Relaxed surfaces of Zr3Cd4 (I4/mmm)

Miller indices refer to the conventional cell with roughly a = 3.2 Å, c = 30.7 Å. A slab's termination, or an adsorbate's site, needn't be the most stable one. Unless it was free, the lattice is the bulk crystal's, which may come from another functional.

A (001) slab (4 Cd and 3 Zr atoms), relaxed in RPBE with the first 4 atoms held:
7
Lattice="3.1929 0 0 0 3.1929 0 0 0 28.4027" pbc="T T F"
Cd 0 0 6.292
Zr 1.596 1.596 8.426
Cd 0 0 10.612
Cd 1.596 1.596 12.798
Zr 0 0 15.077
Zr 1.596 1.596 17.359
Cd 0 0 19.563

A (001) slab with F added as an adsorbate (16 Cd, 1 F and 12 Zr atoms), relaxed in RPBE with the first 16 atoms held:
29
Lattice="6.3858 0 0 0 6.3858 0 0 0 28.4027" pbc="T T F"
Cd 0 0 6.292
Cd 3.193 0 6.292
Cd 0 3.193 6.292
Cd 3.193 3.193 6.292
Zr 1.596 1.596 8.426
Zr 4.789 1.596 8.426
Zr 1.596 4.789 8.426
Zr 4.789 4.789 8.426
Cd 0 0 10.612
Cd 3.193 0 10.612
Cd 0 3.193 10.612
Cd 3.193 3.193 10.612
Cd 1.596 1.596 12.798
Cd 4.789 1.596 12.798
Cd 1.596 4.789 12.798
Cd 4.789 4.789 12.798
Zr 3.193 0.001 15.085
Zr 0 3.195 15.074
Zr 3.193 3.192 15.085
Zr 0 6.384 15.074
Zr 1.572 1.596 17.305
Zr 4.814 1.596 17.305
Zr 1.563 4.789 17.388
Zr 4.823 4.789 17.388
Cd 3.193 0.006 19.515
Cd 3.193 3.187 19.515
Cd 0 3.201 19.678
Cd 0 6.378 19.678
F 0 1.596 21.269

A (001) slab with F added as an adsorbate (16 Cd, 1 F and 12 Zr atoms), relaxed in RPBE with the first 12 atoms held:
29
Lattice="6.3858 0 0 0 6.3858 0 0 0 28.4027" pbc="T T F"
Cd 0 0 6.327
Cd 3.193 0 6.327
Cd 0 3.193 6.327
Cd 3.193 3.193 6.327
Zr 1.596 1.596 8.532
Zr 4.789 1.596 8.532
Zr 1.596 4.789 8.532
Zr 4.789 4.789 8.532
Zr 0 0 10.808
Zr 3.193 0 10.808
Zr 0 3.193 10.808
Zr 3.193 3.193 10.808
Cd 1.593 1.596 13.082
Cd 4.793 1.596 13.082
Cd 1.6 4.789 13.107
Cd 4.785 4.789 13.107
Cd 0 0.02 15.267
Cd 3.193 0.034 15.272
Cd 0 3.172 15.267
Cd 3.193 3.159 15.272
Zr 1.6 4.789 17.389
Zr 4.785 4.789 17.389
Zr 1.574 1.596 17.521
Zr 4.812 1.596 17.521
Cd 3.193 3.201 19.565
Cd 3.193 6.378 19.565
Cd 0 0.009 19.715
Cd 0 3.184 19.715
F 0 4.789 21.299

A (001) slab with F added as an adsorbate (16 Cd, 1 F and 12 Zr atoms), relaxed in RPBE with the first 16 atoms held:
29
Lattice="6.3858 0 0 0 6.3858 0 0 0 28.4027" pbc="T T F"
Cd 0 0 6.292
Cd 3.193 0 6.292
Cd 0 3.193 6.292
Cd 3.193 3.193 6.292
Zr 1.596 1.596 8.426
Zr 4.789 1.596 8.426
Zr 1.596 4.789 8.426
Zr 4.789 4.789 8.426
Cd 0 0 10.612
Cd 3.193 0 10.612
Cd 0 3.193 10.612
Cd 3.193 3.193 10.612
Cd 1.596 1.596 12.798
Cd 4.789 1.596 12.798
Cd 1.596 4.789 12.798
Cd 4.789 4.789 12.798
Zr 3.194 0.005 15.08
Zr 0.005 3.194 15.08
Zr 3.198 3.198 15.084
Zr 6.384 6.384 15.077
Zr 1.59 1.59 17.269
Zr 4.793 1.607 17.349
Zr 1.607 4.793 17.349
Zr 4.82 4.82 17.428
Cd 3.158 0.055 19.612
Cd 0.055 3.158 19.612
Cd 3.219 3.219 19.552
Cd 6.349 6.349 19.651
F 1.221 1.221 21.055

A (001) slab with F added as an adsorbate (16 Cd, 1 F and 12 Zr atoms), relaxed in RPBE with the first 12 atoms held:
29
Lattice="6.3858 0 0 0 6.3858 0 0 0 28.4027" pbc="T T F"
Cd 0 0 6.327
Cd 3.193 0 6.327
Cd 0 3.193 6.327
Cd 3.193 3.193 6.327
Zr 1.596 1.596 8.532
Zr 4.789 1.596 8.532
Zr 1.596 4.789 8.532
Zr 4.789 4.789 8.532
Zr 0 0 10.808
Zr 3.193 0 10.808
Zr 0 3.193 10.808
Zr 3.193 3.193 10.808
Cd 1.596 1.596 13.117
Cd 4.789 1.596 13.099
Cd 1.596 4.789 13.099
Cd 4.789 4.789 13.065
Cd 3.22 3.22 15.274
Cd 6.359 3.22 15.274
Cd 3.22 6.359 15.274
Cd 6.359 6.359 15.274
Zr 1.596 1.596 17.34
Zr 4.789 1.596 17.454
Zr 1.596 4.789 17.454
Zr 4.789 4.789 17.604
Cd 0.009 0.009 19.642
Cd 3.184 0.009 19.642
Cd 0.009 3.184 19.642
Cd 3.184 3.184 19.642
F 1.596 1.596 20.919
